Relaxed point defects in NaGa3O5 (C2/m)

Each is one defect in a periodic cell, named by the atoms that it adds and removes. Nearby atoms may have rearranged, and its site needn't be the most stable one. Unless it was free, the lattice is the bulk crystal's, which may come from another functional.

One interstitial H atom (Ga36HNa12O60, charge +1), loosely relaxed in r2SCAN:
109
Lattice="3.2898 9.0436 -4.9493 -3.2898 9.0436 4.9493 5.979 1.5073 10.0564" pbc="T T T"
O 2.51 8.949 -3.721
Ga 3.373 10.474 -3.107
Ga 2.218 7.515 -2.589
O 0.885 3.047 -1.315
O 0.884 12.034 -1.315
O 3.319 10.506 -1.218
O 3.256 7.531 -1.077
Ga 5.039 10.55 -0.057
Ga 2.402 12.056 -0.12
Ga 2.421 6.031 0.012
Ga 2.419 9.04 0
O 1.691 16.606 0.836
H 0.728 16.714 0.752
O 1.667 4.525 0.947
O 4.126 6.021 0.949
O 4.121 9.048 0.941
O 1.661 10.546 0.935
O 4.085 12.058 0.881
O 1.683 13.575 0.928
O 1.669 7.536 1.018
O -0.818 15.124 1.237
O -0.823 2.958 1.301
O -0.828 6.021 1.262
O -0.829 9.043 1.262
O -0.827 12.102 1.302
Ga 0.033 4.492 1.832
Ga 0.033 10.571 1.826
Ga 0.078 13.628 1.849
Ga 0.027 7.532 1.863
Na 3.371 4.511 2.486
Na 3.388 7.54 2.509
Na 3.358 10.567 2.473
Na 3.363 13.574 2.466
Na 5.899 9.045 2.631
Na 5.912 12.06 2.638
O 0.045 4.512 3.713
O 0.058 7.542 3.721
O 0.057 10.569 3.708
O 0.031 13.608 3.739
O 2.643 3.016 3.963
O 2.667 6.033 3.982
O 2.66 9.051 3.973
O 2.67 12.059 3.974
O 2.643 15.069 3.98
O 2.645 18.08 3.976
O 7.59 9.041 4.119
O 5.198 7.545 4.232
O 5.2 10.542 4.23
O 5.216 13.563 4.227
Ga -0.875 6.008 4.789
Ga -0.846 9.084 4.773
Ga -0.884 12.069 4.831
Ga 1.75 4.525 4.888
Ga 1.759 7.538 4.895
Ga 1.766 10.558 4.894
Ga 1.758 13.564 4.898
Ga 1.763 16.576 4.919
Ga 6.913 7.5 5.145
Ga 6.918 10.575 5.149
Ga 4.239 3.02 5.173
Ga 4.262 6.025 5.19
Ga 4.251 9.047 5.164
Ga 4.27 12.06 5.185
Ga 6.924 13.565 5.203
Ga 4.249 15.063 5.175
O 0.792 6.044 5.832
O 0.808 9.045 5.836
O 0.807 12.06 5.833
O -1.602 10.548 5.868
O 3.342 1.513 6.104
O 3.346 4.525 6.105
O 3.373 7.55 6.117
O 3.374 10.541 6.121
O 3.364 13.557 6.107
O 3.353 16.574 6.116
O 5.984 6.044 6.317
O 5.999 12.032 6.317
O 5.984 15.052 6.325
O 6.049 9.044 6.385
Na -0.059 7.529 7.389
Na 0.059 10.555 7.415
Na 2.636 6.04 7.603
Na 2.524 9.033 7.578
Na 2.656 12.054 7.608
Na 2.624 15.061 7.59
Ga 5.973 3.039 8.206
Ga 5.984 6.063 8.192
Ga 5.7 9.051 8.242
Ga 5.988 12.031 8.192
Ga 5.968 15.055 8.206
O 6.91 7.659 8.639
O 6.914 10.435 8.634
O 6.856 16.58 8.714
O 4.341 3.029 9.075
O 4.367 6.06 9.103
O 4.182 9.043 9.133
O 4.372 12.023 9.108
O 4.335 15.048 9.072
O 1.887 7.518 9.185
O 1.886 10.566 9.179
O 1.92 13.563 9.181
Ga 0.95 9.042 10.13
Ga 3.559 7.511 10.209
Ga 3.556 10.571 10.209
Ga 3.63 13.559 10.156
O 2.654 9.043 11.284
O 2.688 12.072 11.273
Ga 2.645 9.048 13.155
O 3.57 10.557 13.664

One interstitial H atom (Ga36HNa12O60, charge -1), loosely relaxed in r2SCAN:
109
Lattice="3.2898 9.0436 -4.9493 -3.2898 9.0436 4.9493 5.979 1.5073 10.0564" pbc="T T T"
O 2.479 9.143 -3.623
O 3.331 7.538 -1.226
O 3.271 10.494 -1.129
Ga 2.4 6.048 -0.155
Ga 2.382 9.049 -0.093
Ga 2.39 12.061 -0.086
Ga 5.022 10.547 -0.046
O 1.687 4.578 0.819
O 4.099 6.031 0.885
O 1.67 7.537 0.942
O 4.102 9.026 0.923
O 4.1 12.059 0.92
O 1.671 16.581 0.943
O 1.667 10.554 0.979
O 1.669 13.566 0.981
O -0.811 5.929 1.326
O -0.842 9.01 1.292
O -0.855 12.058 1.289
O -0.841 15.105 1.293
Ga 0.037 7.473 1.831
Ga 0.033 10.537 1.832
Ga 0.034 13.578 1.832
Ga 0.038 16.641 1.831
Ga 0.132 1.662 1.891
Ga 0.134 4.366 1.892
H 1.016 3.011 2.391
Na 3.294 4.51 2.44
Na 3.35 7.524 2.465
Na 3.358 10.546 2.473
Na 3.359 13.575 2.476
Na 5.89 12.05 2.629
Na 5.916 9.042 2.65
O 0.043 7.537 3.722
O 0.062 10.552 3.703
O 0.065 13.567 3.703
O -0.017 4.585 3.822
O 2.685 3.014 4.02
O 2.648 6.023 3.967
O 2.658 9.039 3.959
O 2.657 12.057 3.966
O 2.655 15.082 3.964
O 2.642 18.095 3.963
O 5.192 7.536 4.216
O 7.609 9.06 4.168
O 5.189 10.552 4.221
O 5.171 13.567 4.204
Ga -0.888 9.026 4.794
Ga -0.899 12.061 4.816
Ga 1.733 4.526 4.903
Ga -0.905 6.028 4.856
Ga 1.746 7.538 4.889
Ga 1.74 10.548 4.882
Ga 1.741 13.568 4.883
Ga 1.74 16.584 4.895
Ga 4.255 3.012 5.194
Ga 4.252 6.028 5.176
Ga 6.893 7.543 5.215
Ga 4.253 9.049 5.168
Ga 6.913 10.577 5.236
Ga 4.239 12.051 5.18
Ga 6.863 13.566 5.158
Ga 4.24 15.082 5.178
O 0.811 9.041 5.833
O -1.603 10.496 5.769
O 0.8 12.058 5.834
O 0.818 6.052 5.872
O 3.35 1.492 6.113
O 3.349 4.534 6.116
O 3.354 7.543 6.095
O 3.333 10.545 6.102
O 3.335 13.566 6.098
O 3.338 16.584 6.103
O 5.963 6.036 6.316
O 5.959 9.06 6.32
O 5.918 12.044 6.319
O 5.919 15.086 6.319
Na 0.058 7.552 7.415
Na 0.006 10.566 7.39
Na 2.598 6.047 7.578
Na 2.622 9.039 7.593
Na 2.611 12.054 7.592
Na 2.619 15.068 7.591
Ga 5.941 3.009 8.21
Ga 5.94 6.037 8.207
Ga 5.932 9.052 8.201
Ga 5.953 12.062 8.197
Ga 5.955 15.073 8.198
O 6.838 4.523 8.717
O 6.845 7.552 8.701
O 6.823 10.55 8.759
O 6.836 13.566 8.765
O 6.824 16.584 8.76
O 4.294 3.002 9.05
O 4.294 6.044 9.05
O 4.318 9.027 9.114
O 4.32 12.054 9.096
O 4.323 15.079 9.097
O 1.897 7.54 9.17
O 1.904 10.545 9.172
O 1.901 13.567 9.17
Ga 0.96 9.041 10.12
Ga 3.622 7.511 10.186
Ga 3.604 10.543 10.163
Ga 3.602 13.567 10.153
O 4.991 4.521 11.294
O 2.672 9.025 11.271
O 2.671 12.052 11.268
Ga 2.642 9.037 13.151
O 3.555 10.537 13.652
